Relaxed structures from a DFT study of the hcp Ru(0001) / 7.2 Cl atoms per nm² / CsCl-type RuAl(110) junction

They can include metastable forms and reference structures, such as a clean host or a free molecule. Learned potentials proposed many of the starting structures, and made any amorphous part.

The stack (Al41Cl7Ru119), relaxed in r2SCAN under constraints:
167
Lattice="7.2308 0 0 2.4954 13.5277 0 0 0 35" pbc="T T F"
Ru 4.129 0.6 6.5
Ru 6.705 1.501 6.5
Ru 2.051 2.403 6.5
Ru 4.628 3.305 6.5
Ru 7.204 4.207 6.5
Ru 2.55 5.109 6.5
Ru 5.127 6.011 6.5
Ru 7.703 6.913 6.5
Ru 3.049 7.814 6.5
Ru 5.626 8.716 6.5
Ru 8.202 9.618 6.5
Ru 3.548 10.52 6.5
Ru 6.125 11.422 6.5
Ru 8.702 12.324 6.5
Ru 4.047 13.226 6.5
Ru 7.23 0.002 8.614
Ru 2.576 0.903 8.614
Ru 5.153 1.805 8.614
Ru 7.729 2.707 8.614
Ru 3.075 3.609 8.614
Ru 5.652 4.511 8.614
Ru 8.228 5.413 8.614
Ru 3.574 6.315 8.614
Ru 6.151 7.216 8.614
Ru 8.727 8.118 8.614
Ru 4.073 9.02 8.614
Ru 6.65 9.922 8.614
Ru 9.227 10.824 8.614
Ru 4.572 11.726 8.614
Ru 7.149 12.628 8.614
Ru 4.12 0.577 10.739
Ru 6.703 1.482 10.723
Ru 2.057 2.392 10.712
Ru 4.624 3.311 10.716
Ru 7.213 4.22 10.715
Ru 2.558 5.132 10.71
Ru 5.125 6.042 10.726
Ru 7.699 6.924 10.722
Ru 3.049 7.828 10.734
Ru 5.623 8.722 10.724
Ru 8.2 9.62 10.736
Ru 3.54 10.516 10.735
Ru 6.124 11.423 10.733
Ru 8.692 12.313 10.73
Ru 4.049 13.218 10.729
Ru 5.142 1.784 12.815
Ru 0.507 2.693 12.797
Ru 3.05 3.632 12.796
Ru 5.641 4.562 12.811
Ru 1.025 5.451 12.84
Ru 2.563 0.892 12.87
Ru 3.579 6.336 12.856
Ru 6.155 7.233 12.872
Ru 8.729 8.141 12.874
Ru 4.07 9.02 12.907
Ru 6.659 9.93 12.87
Ru 9.22 10.813 12.883
Ru 4.575 11.718 12.869
Ru 7.145 12.599 12.914
Ru 2.494 13.497 12.863
Ru 6.677 1.522 14.814
Ru 2.052 2.463 14.827
Ru 4.633 3.339 14.771
Ru 7.174 4.22 14.803
Ru 4.121 0.62 14.911
Ru 2.631 5.143 14.908
Ru 4.03 13.243 14.931
Ru 5.136 6.032 14.99
Ru 7.741 6.893 14.96
Ru 3.059 7.811 15.042
Ru 5.653 8.719 14.97
Ru 3.533 10.531 15.002
Ru 6.101 11.41 15.028
Ru 8.699 12.304 14.957
Ru 8.195 9.603 15.06
Cl 6.089 3.093 16.542
Ru 6.2 7.207 17.038
Cl 1.835 3.187 17.125
Al 1.156 5.491 17.099
Ru 3.676 6.387 17.145
Ru 4.105 8.957 17.098
Ru 2.018 10.664 17.132
Cl 1.083 0.169 17.2
Ru 1.594 8.156 17.199
Ru 6.639 9.754 17.208
Al 7.171 12.287 17.168
Ru 4.533 11.527 17.337
Cl 4.153 0.983 17.398
Cl 4.206 4.339 18.39
Cl 6.802 2.078 18.972
Ru 7.755 6.419 19.292
Ru 5.33 8.088 19.317
Ru 3.036 9.786 19.345
Ru 7.936 11.498 19.384
Ru 5.537 13.212 19.377
Al 2.94 7.246 19.522
Al 7.798 8.972 19.482
Al 5.494 10.641 19.512
Al 5.434 5.639 19.625
Al 3.073 12.269 19.557
Al 5.462 0.391 19.72
Al 7.802 4.044 19.737
Cl 2.694 2.013 19.804
Ru 4.124 1.421 21.576
Al 1.809 5.617 21.622
Ru 4.217 6.464 21.646
Al 6.637 7.3 21.595
Ru 1.809 8.121 21.574
Al 4.223 8.987 21.617
Ru 6.639 9.806 21.604
Al 9.059 10.636 21.617
Ru 4.25 11.503 21.594
Al 6.642 12.341 21.612
Al 1.728 0.439 21.75
Ru 1.817 3.06 21.668
Ru 6.604 4.761 21.7
Ru 9.079 13.182 21.698
Al 6.579 2.213 21.76
Al 4.234 3.971 21.794
Al 5.378 0.524 23.803
Ru 0.571 1.363 23.808
Al 2.987 2.207 23.831
Ru 5.386 3.047 23.819
Al 7.793 3.906 23.826
Ru 2.959 4.762 23.801
Al 5.388 5.597 23.824
Ru 7.819 6.456 23.778
Al 2.992 7.296 23.781
Ru 5.43 8.134 23.776
Al 7.846 8.974 23.763
Ru 3.028 9.818 23.766
Al 5.442 10.66 23.766
Ru 7.856 11.498 23.779
Al 3.067 12.338 23.808
Ru 5.484 13.191 23.793
Al 1.761 0.519 25.913
Ru 4.176 1.365 25.913
Al 6.592 2.21 25.913
Ru 1.777 3.056 25.913
Al 4.192 3.901 25.913
Ru 6.608 4.747 25.913
Al 1.793 5.592 25.913
Ru 4.208 6.438 25.913
Al 6.624 7.283 25.913
Ru 1.809 8.129 25.913
Al 4.224 8.974 25.913
Ru 6.64 9.82 25.913
Al 9.055 10.665 25.913
Ru 4.24 11.511 25.913
Al 6.656 12.356 25.913
Ru 9.071 13.202 25.913
Al 5.376 0.519 28.045
Ru 0.561 1.365 28.045
Al 2.976 2.21 28.045
Ru 5.392 3.056 28.045
Al 7.808 3.901 28.045
Ru 2.992 4.747 28.045
Al 5.408 5.592 28.045
Ru 7.824 6.438 28.045
Al 3.008 7.283 28.045
Ru 5.424 8.129 28.045
Al 7.84 8.974 28.045
Ru 3.024 9.82 28.045
Al 5.44 10.665 28.045
Ru 7.856 11.511 28.045
Al 3.04 12.356 28.045
Ru 5.456 13.202 28.045

The stack (Al40Cl7Ru119), relaxed in r2SCAN under constraints:
166
Lattice="7.2308 0 0 2.4954 13.5277 0 0 0 35" pbc="T T F"
Ru 4.129 0.6 6.5
Ru 6.705 1.501 6.5
Ru 2.051 2.403 6.5
Ru 4.628 3.305 6.5
Ru 7.204 4.207 6.5
Ru 2.55 5.109 6.5
Ru 5.127 6.011 6.5
Ru 7.703 6.913 6.5
Ru 3.049 7.814 6.5
Ru 5.626 8.716 6.5
Ru 8.202 9.618 6.5
Ru 3.548 10.52 6.5
Ru 6.125 11.422 6.5
Ru 8.702 12.324 6.5
Ru 4.047 13.226 6.5
Ru 7.23 0.002 8.614
Ru 2.576 0.903 8.614
Ru 5.153 1.805 8.614
Ru 7.729 2.707 8.614
Ru 3.075 3.609 8.614
Ru 5.652 4.511 8.614
Ru 8.228 5.413 8.614
Ru 3.574 6.315 8.614
Ru 6.151 7.216 8.614
Ru 8.727 8.118 8.614
Ru 4.073 9.02 8.614
Ru 6.65 9.922 8.614
Ru 9.227 10.824 8.614
Ru 4.572 11.726 8.614
Ru 7.149 12.628 8.614
Ru 4.128 0.598 10.724
Ru 6.704 1.488 10.716
Ru 2.056 2.403 10.742
Ru 4.628 3.296 10.723
Ru 7.213 4.211 10.732
Ru 2.558 5.115 10.72
Ru 5.127 6.024 10.732
Ru 7.706 6.914 10.714
Ru 3.048 7.82 10.733
Ru 5.624 8.717 10.715
Ru 8.201 9.625 10.722
Ru 3.54 10.524 10.716
Ru 6.123 11.425 10.725
Ru 8.696 12.318 10.73
Ru 4.045 13.226 10.727
Ru 7.723 2.687 12.839
Ru 5.664 4.502 12.82
Ru 1.026 5.43 12.84
Ru 8.724 8.136 12.848
Ru 4.048 9.032 12.843
Ru 6.656 9.949 12.839
Ru 4.57 11.736 12.848
Ru 7.221 0.004 12.854
Ru 2.579 0.881 12.879
Ru 5.156 1.785 12.857
Ru 3.099 3.626 12.851
Ru 3.579 6.327 12.876
Ru 6.147 7.223 12.874
Ru 9.201 10.821 12.892
Ru 7.127 12.622 12.867
Ru 7.239 4.212 14.825
Ru 6.709 1.437 14.917
Ru 2.063 2.45 14.87
Ru 4.643 3.285 14.867
Ru 2.568 5.133 14.913
Ru 7.74 6.927 14.912
Ru 5.61 8.774 14.886
Ru 3.535 10.539 14.936
Ru 4.128 0.625 14.952
Ru 5.177 6.023 14.977
Ru 3.041 7.849 14.992
Ru 8.171 9.595 15.021
Ru 6.084 11.398 15.019
Ru 8.665 12.328 14.982
Ru 4.01 13.224 14.997
Cl 5.802 4.454 16.698
Al 6.163 7.487 16.963
Ru 4.024 9.106 17.015
Al 2.587 0.766 17.102
Ru 3.687 6.524 17.059
Ru 1.548 8.137 17.124
Ru 9.159 10.767 17.081
Ru 7.08 12.528 17.059
Ru 9.678 13.331 17.119
Cl 1.874 3.001 17.168
Ru 6.691 9.996 17.202
Ru 4.516 11.688 17.154
Cl 6.204 1.805 17.841
Cl 1.638 5.947 18.23
Cl 4.049 4.025 19.009
Ru 5.386 8.212 19.235
Ru 3.094 9.93 19.277
Ru 8.017 11.625 19.299
Ru 5.608 13.314 19.317
Al 5.543 10.745 19.438
Al 3.006 7.43 19.477
Al 7.898 9.082 19.456
Al 3.204 12.48 19.477
Al 5.461 0.566 19.559
Al 3.088 2.175 19.682
Cl 6.106 6.049 19.724
Cl 7.599 3.379 19.867
Ru 4.447 6.498 21.442
Ru 6.779 9.895 21.525
Ru 4.358 11.594 21.542
Al 1.876 0.583 21.595
Ru 4.309 1.421 21.647
Ru 6.845 4.863 21.605
Ru 1.982 8.225 21.56
Al 4.379 9.073 21.575
Al 9.188 10.749 21.561
Al 6.764 12.409 21.564
Ru 9.192 13.273 21.572
Al 6.676 2.218 21.735
Ru 1.907 3.21 21.663
Al 4.362 3.935 21.685
Al 2.025 5.763 21.738
Al 6.845 7.448 21.731
Ru 0.74 1.443 23.747
Ru 3.177 4.835 23.748
Al 5.574 5.696 23.746
Al 3.179 7.371 23.727
Ru 5.562 8.234 23.742
Al 7.987 9.077 23.734
Ru 3.174 9.914 23.728
Al 5.589 10.753 23.707
Ru 8 11.595 23.724
Al 3.196 12.438 23.732
Ru 5.605 13.275 23.739
Al 5.544 0.602 23.774
Al 3.15 2.3 23.776
Ru 5.576 3.154 23.767
Al 0.746 4.008 23.807
Ru 7.987 6.545 23.772
Al 1.92 0.609 25.867
Ru 4.335 1.454 25.867
Al 6.751 2.3 25.867
Ru 1.936 3.145 25.867
Al 4.351 3.991 25.867
Ru 6.767 4.836 25.867
Al 1.952 5.682 25.867
Ru 4.367 6.527 25.867
Al 6.783 7.373 25.867
Ru 1.968 8.218 25.867
Al 4.383 9.064 25.867
Ru 6.799 9.909 25.867
Al 1.984 10.755 25.867
Ru 4.399 11.6 25.867
Al 6.815 12.446 25.867
Ru 9.23 13.291 25.867
Al 5.535 0.609 27.998
Ru 0.72 1.454 27.998
Al 3.136 2.3 27.998
Ru 5.551 3.145 27.998
Al 0.736 3.991 27.998
Ru 3.151 4.836 27.998
Al 5.567 5.682 27.998
Ru 7.983 6.527 27.998
Al 3.167 7.373 27.998
Ru 5.583 8.218 27.998
Al 7.999 9.064 27.998
Ru 3.183 9.909 27.998
Al 5.599 10.755 27.998
Ru 8.015 11.6 27.998
Al 3.199 12.446 27.998
Ru 5.615 13.291 27.998

One of the parted halves (Al2Cl5Ru81), relaxed in r2SCAN with the first 30 atoms held:
88
Lattice="7.2308 0 0 2.4954 13.5277 0 0 0 35" pbc="T T F"
Ru 4.129 0.6 6.5
Ru 6.705 1.501 6.5
Ru 2.051 2.403 6.5
Ru 4.628 3.305 6.5
Ru 7.204 4.207 6.5
Ru 2.55 5.109 6.5
Ru 5.127 6.011 6.5
Ru 7.703 6.913 6.5
Ru 3.049 7.814 6.5
Ru 5.626 8.716 6.5
Ru 8.202 9.618 6.5
Ru 3.548 10.52 6.5
Ru 6.125 11.422 6.5
Ru 8.702 12.324 6.5
Ru 4.047 13.226 6.5
Ru 7.23 0.002 8.614
Ru 2.576 0.903 8.614
Ru 5.153 1.805 8.614
Ru 7.729 2.707 8.614
Ru 3.075 3.609 8.614
Ru 5.652 4.511 8.614
Ru 8.228 5.413 8.614
Ru 3.574 6.315 8.614
Ru 6.151 7.216 8.614
Ru 8.727 8.118 8.614
Ru 4.073 9.02 8.614
Ru 6.65 9.922 8.614
Ru 9.227 10.824 8.614
Ru 4.572 11.726 8.614
Ru 7.149 12.628 8.614
Ru 4.129 0.603 10.718
Ru 6.702 1.508 10.717
Ru 2.05 2.409 10.713
Ru 4.628 3.31 10.732
Ru 7.21 4.206 10.74
Ru 2.558 5.111 10.739
Ru 5.121 6.016 10.741
Ru 7.709 6.919 10.732
Ru 3.047 7.815 10.727
Ru 5.62 8.722 10.737
Ru 8.202 9.617 10.724
Ru 3.544 10.514 10.725
Ru 6.122 11.423 10.713
Ru 8.694 12.324 10.712
Ru 4.041 13.229 10.715
Ru 7.219 0.007 12.829
Ru 2.56 0.922 12.834
Ru 6.661 9.927 12.84
Ru 9.207 10.825 12.839
Ru 4.565 11.743 12.834
Ru 7.136 12.626 12.834
Ru 5.155 1.823 12.869
Ru 0.512 2.713 12.868
Ru 3.067 3.61 12.868
Ru 5.654 4.508 12.868
Ru 1.015 5.41 12.869
Ru 3.568 6.317 12.888
Ru 6.156 7.213 12.854
Ru 8.729 8.132 12.887
Ru 4.062 9.007 12.875
Ru 4.094 0.623 14.934
Ru 6.729 1.534 14.929
Ru 2.074 2.384 14.922
Ru 4.612 3.317 14.906
Ru 7.215 4.219 14.91
Ru 2.588 5.058 14.892
Ru 5.151 5.985 14.899
Ru 7.679 6.91 14.905
Ru 5.653 8.727 14.914
Ru 3.529 10.534 14.934
Ru 6.08 11.441 14.937
Ru 8.679 12.354 14.931
Ru 3.03 7.772 14.968
Ru 8.206 9.601 14.967
Ru 4.04 13.247 14.961
Cl 6.696 5.68 16.843
Ru 6.673 10.019 16.946
Al 5.25 1.572 16.973
Al 4.256 9.197 17.022
Ru 9.18 10.94 16.954
Ru 4.569 11.783 16.97
Ru 7.12 12.563 16.971
Ru 2.539 13.456 17.002
Ru 2.533 0.795 17.101
Cl 3.017 7.452 17.572
Cl 3.984 2.576 18.441
Cl 0.924 1.074 18.883
Cl 7.703 11.093 18.906

One of the parted halves (Al38Cl2Ru36), relaxed in r2SCAN with the first 32 atoms held:
76
Lattice="7.2308 0 0 2.4954 13.5277 0 0 0 35" pbc="T T F"
Ru 7.247 0.143 25.768
Al 2.432 0.988 25.768
Ru 4.847 1.834 25.768
Al 7.263 2.679 25.768
Ru 2.448 3.525 25.768
Al 4.863 4.37 25.768
Ru 7.279 5.216 25.768
Al 2.464 6.061 25.768
Ru 4.879 6.907 25.768
Al 7.295 7.752 25.768
Ru 2.479 8.598 25.768
Al 4.895 9.443 25.768
Ru 7.311 10.289 25.768
Al 2.495 11.134 25.768
Ru 4.911 11.98 25.768
Al 7.327 12.825 25.768
Ru 3.631 0.143 27.899
Al 6.047 0.988 27.899
Ru 1.232 1.834 27.899
Al 3.647 2.679 27.899
Ru 6.063 3.525 27.899
Al 1.248 4.37 27.899
Ru 3.663 5.216 27.899
Al 6.079 6.061 27.899
Ru 8.495 6.907 27.899
Al 3.679 7.752 27.899
Ru 6.095 8.598 27.899
Al 8.51 9.443 27.899
Ru 3.695 10.289 27.899
Al 6.111 11.134 27.899
Ru 8.526 11.98 27.899
Al 3.711 12.825 27.899
Cl 4.327 8.562 17.578
Cl 2.409 3.198 17.699
Ru 3.773 10.353 19.312
Ru 3.626 0.155 19.402
Ru 1.228 1.879 19.407
Ru 8.553 12.01 19.414
Al 6.065 0.97 19.48
Al 3.605 2.649 19.523
Al 8.614 9.591 19.531
Al 6.157 11.194 19.472
Al 3.705 12.896 19.484
Al 3.921 7.792 19.601
Ru 2.488 8.553 21.434
Al 2.403 0.985 21.517
Ru 4.838 1.881 21.484
Al 7.234 2.668 21.519
Ru 2.335 3.577 21.475
Al 4.8 4.36 21.537
Al 2.496 6.062 21.521
Ru 4.976 6.837 21.524
Al 7.324 7.764 21.529
Al 4.91 9.45 21.504
Ru 7.311 10.285 21.516
Al 2.526 11.145 21.523
Ru 4.912 11.978 21.542
Al 7.313 12.843 21.51
Ru 7.224 0.16 21.571
Ru 7.262 5.234 21.571
Ru 3.633 0.159 23.649
Al 3.64 2.702 23.631
Ru 6.062 3.536 23.638
Ru 1.273 6.901 23.638
Al 3.685 7.747 23.633
Ru 6.094 8.597 23.636
Al 8.514 9.431 23.642
Ru 3.693 10.276 23.642
Al 6.039 1.004 23.66
Ru 1.235 1.839 23.652
Al 1.248 4.374 23.689
Ru 3.658 5.222 23.652
Al 6.094 6.06 23.717
Al 6.105 11.138 23.652
Ru 8.527 11.98 23.652
Al 3.718 12.823 23.654

One of the parted halves (Al2Cl4Ru81), relaxed in r2SCAN with the first 30 atoms held:
87
Lattice="7.2308 0 0 2.4954 13.5277 0 0 0 35" pbc="T T F"
Ru 4.129 0.6 6.5
Ru 6.705 1.501 6.5
Ru 2.051 2.403 6.5
Ru 4.628 3.305 6.5
Ru 7.204 4.207 6.5
Ru 2.55 5.109 6.5
Ru 5.127 6.011 6.5
Ru 7.703 6.913 6.5
Ru 3.049 7.814 6.5
Ru 5.626 8.716 6.5
Ru 8.202 9.618 6.5
Ru 3.548 10.52 6.5
Ru 6.125 11.422 6.5
Ru 8.702 12.324 6.5
Ru 4.047 13.226 6.5
Ru 7.23 0.002 8.614
Ru 2.576 0.903 8.614
Ru 5.153 1.805 8.614
Ru 7.729 2.707 8.614
Ru 3.075 3.609 8.614
Ru 5.652 4.511 8.614
Ru 8.228 5.413 8.614
Ru 3.574 6.315 8.614
Ru 6.151 7.216 8.614
Ru 8.727 8.118 8.614
Ru 4.073 9.02 8.614
Ru 6.65 9.922 8.614
Ru 9.227 10.824 8.614
Ru 4.572 11.726 8.614
Ru 7.149 12.628 8.614
Ru 4.129 0.604 10.724
Ru 6.705 1.51 10.726
Ru 2.053 2.409 10.714
Ru 4.626 3.314 10.744
Ru 7.205 4.204 10.741
Ru 2.555 5.108 10.743
Ru 5.122 6.012 10.734
Ru 7.706 6.916 10.729
Ru 3.05 7.819 10.723
Ru 5.622 8.719 10.737
Ru 8.203 9.617 10.721
Ru 3.545 10.518 10.725
Ru 6.126 11.421 10.71
Ru 8.695 12.327 10.71
Ru 4.042 13.233 10.715
Ru 7.222 0.005 12.832
Ru 2.562 0.919 12.837
Ru 6.656 9.923 12.846
Ru 9.203 10.827 12.832
Ru 4.574 11.753 12.832
Ru 7.144 12.625 12.836
Ru 5.154 1.823 12.878
Ru 0.51 2.721 12.875
Ru 3.077 3.612 12.879
Ru 5.658 4.509 12.883
Ru 1.005 5.415 12.855
Ru 3.584 6.319 12.88
Ru 6.16 7.201 12.857
Ru 8.718 8.121 12.866
Ru 4.068 9.007 12.861
Ru 4.099 0.608 14.943
Ru 6.731 1.534 14.942
Ru 2.087 2.348 14.915
Ru 4.642 3.342 14.921
Ru 7.201 4.208 14.926
Ru 2.578 5.115 14.922
Ru 5.102 6.015 14.896
Ru 7.716 6.91 14.929
Ru 3.061 7.832 14.938
Ru 5.645 8.68 14.929
Ru 8.216 9.582 14.948
Ru 3.547 10.542 14.896
Ru 6.09 11.433 14.932
Ru 8.691 12.335 14.933
Ru 4.049 13.251 14.97
Cl 1.014 5.377 16.825
Ru 6.653 9.971 16.927
Ru 9.213 10.859 16.947
Al 5.26 1.536 16.984
Al 4.146 9.145 16.956
Ru 4.579 11.75 16.953
Ru 7.145 12.512 16.974
Ru 2.543 13.415 17.007
Ru 2.548 0.748 17.121
Cl 3.958 2.548 18.423
Cl 0.954 0.969 18.922
Cl 7.703 11.021 18.891

One of the parted halves (Al38Cl3Ru36), relaxed in r2SCAN with the first 32 atoms held:
77
Lattice="7.2308 0 0 2.4954 13.5277 0 0 0 35" pbc="T T F"
Ru 7.247 0.143 25.768
Al 2.432 0.988 25.768
Ru 4.847 1.834 25.768
Al 7.263 2.679 25.768
Ru 2.448 3.525 25.768
Al 4.863 4.37 25.768
Ru 7.279 5.216 25.768
Al 2.464 6.061 25.768
Ru 4.879 6.907 25.768
Al 7.295 7.752 25.768
Ru 2.479 8.598 25.768
Al 4.895 9.443 25.768
Ru 7.311 10.289 25.768
Al 2.495 11.134 25.768
Ru 4.911 11.98 25.768
Al 7.327 12.825 25.768
Ru 3.631 0.143 27.899
Al 6.047 0.988 27.899
Ru 1.232 1.834 27.899
Al 3.647 2.679 27.899
Ru 6.063 3.525 27.899
Al 1.248 4.37 27.899
Ru 3.663 5.216 27.899
Al 6.079 6.061 27.899
Ru 8.495 6.907 27.899
Al 3.679 7.752 27.899
Ru 6.095 8.598 27.899
Al 8.51 9.443 27.899
Ru 3.695 10.289 27.899
Al 6.111 11.134 27.899
Ru 8.526 11.98 27.899
Al 3.711 12.825 27.899
Cl 4.246 8.561 17.543
Cl 2.419 3.253 17.74
Ru 3.759 10.376 19.32
Ru 3.623 0.149 19.405
Ru 1.219 1.893 19.422
Ru 8.549 12.01 19.414
Al 6.063 0.971 19.484
Al 3.609 2.634 19.538
Cl 6.516 6.35 19.486
Al 3.692 7.851 19.538
Al 8.584 9.586 19.549
Al 6.155 11.187 19.475
Al 3.7 12.913 19.483
Ru 4.953 6.817 21.328
Al 2.405 0.983 21.519
Ru 4.849 1.873 21.491
Al 7.246 2.649 21.544
Ru 2.351 3.579 21.493
Ru 7.283 5.181 21.466
Al 2.481 6.067 21.544
Ru 2.475 8.562 21.464
Al 4.896 9.44 21.498
Ru 7.293 10.272 21.52
Al 2.514 11.145 21.53
Ru 4.904 11.974 21.544
Al 7.309 12.833 21.51
Ru 7.222 0.151 21.575
Al 4.799 4.336 21.614
Al 7.332 7.769 21.606
Ru 3.635 0.154 23.648
Al 3.648 2.703 23.64
Al 6.091 6.052 23.633
Al 3.689 7.74 23.615
Ru 6.076 8.587 23.638
Ru 3.688 10.274 23.646
Al 6.045 1.003 23.665
Ru 1.248 1.835 23.656
Ru 6.077 3.531 23.652
Al 1.251 4.377 23.689
Ru 3.668 5.234 23.652
Ru 8.501 6.897 23.654
Al 8.505 9.434 23.653
Al 6.1 11.134 23.654
Ru 8.524 11.981 23.656
Al 3.717 12.82 23.658

One of the parted halves (Al2Cl2Ru81), relaxed in r2SCAN with the first 30 atoms held:
85
Lattice="7.2308 0 0 2.4954 13.5277 0 0 0 35" pbc="T T F"
Ru 4.129 0.6 6.5
Ru 6.705 1.501 6.5
Ru 2.051 2.403 6.5
Ru 4.628 3.305 6.5
Ru 7.204 4.207 6.5
Ru 2.55 5.109 6.5
Ru 5.127 6.011 6.5
Ru 7.703 6.913 6.5
Ru 3.049 7.814 6.5
Ru 5.626 8.716 6.5
Ru 8.202 9.618 6.5
Ru 3.548 10.52 6.5
Ru 6.125 11.422 6.5
Ru 8.702 12.324 6.5
Ru 4.047 13.226 6.5
Ru 7.23 0.002 8.614
Ru 2.576 0.903 8.614
Ru 5.153 1.805 8.614
Ru 7.729 2.707 8.614
Ru 3.075 3.609 8.614
Ru 5.652 4.511 8.614
Ru 8.228 5.413 8.614
Ru 3.574 6.315 8.614
Ru 6.151 7.216 8.614
Ru 8.727 8.118 8.614
Ru 4.073 9.02 8.614
Ru 6.65 9.922 8.614
Ru 9.227 10.824 8.614
Ru 4.572 11.726 8.614
Ru 7.149 12.628 8.614
Ru 4.13 0.604 10.724
Ru 6.702 1.507 10.725
Ru 2.055 2.409 10.722
Ru 4.628 3.307 10.734
Ru 7.208 4.207 10.738
Ru 2.552 5.107 10.739
Ru 5.127 6.011 10.736
Ru 7.708 6.912 10.727
Ru 3.051 7.816 10.731
Ru 5.623 8.719 10.735
Ru 8.201 9.619 10.717
Ru 3.546 10.515 10.725
Ru 6.129 11.42 10.714
Ru 8.695 12.327 10.713
Ru 4.041 13.229 10.715
Ru 7.22 0.015 12.832
Ru 2.564 0.926 12.836
Ru 9.2 10.819 12.834
Ru 4.578 11.742 12.823
Ru 7.146 12.623 12.843
Ru 5.154 1.82 12.881
Ru 0.514 2.725 12.867
Ru 3.077 3.611 12.875
Ru 5.66 4.508 12.878
Ru 1.007 5.41 12.881
Ru 3.58 6.316 12.878
Ru 6.164 7.196 12.854
Ru 8.725 8.113 12.865
Ru 4.071 8.996 12.86
Ru 6.652 9.912 12.851
Ru 4.115 0.609 14.947
Ru 2.069 2.395 14.937
Ru 4.646 3.341 14.929
Ru 7.207 4.212 14.907
Ru 2.563 5.121 14.909
Ru 5.14 5.998 14.902
Ru 7.72 6.902 14.913
Ru 5.645 8.663 14.943
Ru 8.214 9.567 14.945
Ru 3.547 10.539 14.892
Ru 6.09 11.429 14.932
Ru 8.698 12.332 14.929
Ru 4.044 13.24 14.924
Ru 6.732 1.557 14.969
Ru 3.033 7.792 14.958
Ru 6.654 9.971 16.924
Ru 4.568 11.819 16.943
Ru 2.553 0.766 17.028
Al 5.267 1.542 17.049
Al 4.142 9.172 16.956
Ru 9.225 10.855 16.957
Ru 7.164 12.515 16.974
Ru 2.549 13.405 16.966
Cl 3.748 2.409 18.475
Cl 7.695 11.019 18.888

One of the parted halves (Al38Cl5Ru36), relaxed in r2SCAN with the first 32 atoms held:
79
Lattice="7.2308 0 0 2.4954 13.5277 0 0 0 35" pbc="T T F"
Ru 7.247 0.143 25.768
Al 2.432 0.988 25.768
Ru 4.847 1.834 25.768
Al 7.263 2.679 25.768
Ru 2.448 3.525 25.768
Al 4.863 4.37 25.768
Ru 7.279 5.216 25.768
Al 2.464 6.061 25.768
Ru 4.879 6.907 25.768
Al 7.295 7.752 25.768
Ru 2.479 8.598 25.768
Al 4.895 9.443 25.768
Ru 7.311 10.289 25.768
Al 2.495 11.134 25.768
Ru 4.911 11.98 25.768
Al 7.327 12.825 25.768
Ru 3.631 0.143 27.899
Al 6.047 0.988 27.899
Ru 1.232 1.834 27.899
Al 3.647 2.679 27.899
Ru 6.063 3.525 27.899
Al 1.248 4.37 27.899
Ru 3.663 5.216 27.899
Al 6.079 6.061 27.899
Ru 8.495 6.907 27.899
Al 3.679 7.752 27.899
Ru 6.095 8.598 27.899
Al 8.51 9.443 27.899
Ru 3.695 10.289 27.899
Al 6.111 11.134 27.899
Ru 8.526 11.98 27.899
Al 3.711 12.825 27.899
Cl 7.801 8.314 17.647
Cl 6.991 12.077 17.568
Cl 2.703 3.243 17.682
Cl 4.218 8.817 17.678
Cl 7.157 4.167 19.218
Ru 8.708 11.953 19.327
Ru 3.74 0.159 19.378
Ru 1.258 2.049 19.392
Al 8.408 9.313 19.431
Ru 3.555 10.474 19.39
Al 3.799 13.053 19.418
Al 6.139 1.004 19.506
Al 3.708 2.622 19.543
Al 6.008 11.14 19.479
Al 3.845 7.811 19.602
Ru 2.456 8.558 21.427
Ru 7.263 10.244 21.419
Ru 7.243 0.151 21.538
Al 2.421 0.987 21.491
Ru 4.842 1.837 21.524
Ru 2.398 3.565 21.517
Ru 7.281 5.205 21.458
Ru 4.939 6.851 21.525
Al 4.866 9.447 21.55
Ru 4.877 11.975 21.522
Al 7.329 12.794 21.477
Al 7.243 2.644 21.565
Al 4.833 4.346 21.569
Al 2.491 6.064 21.554
Al 7.296 7.727 21.562
Al 2.457 11.129 21.617
Ru 3.633 0.137 23.64
Ru 1.252 1.841 23.649
Al 3.649 2.697 23.649
Ru 6.07 3.536 23.645
Ru 1.276 6.901 23.638
Al 3.679 7.751 23.633
Ru 6.084 8.598 23.64
Al 8.494 9.435 23.631
Al 6.099 11.13 23.626
Al 6.056 0.995 23.661
Al 1.246 4.39 23.665
Ru 3.67 5.224 23.66
Al 6.112 6.061 23.695
Ru 3.684 10.278 23.666
Ru 8.504 11.981 23.658
Al 3.708 12.825 23.65
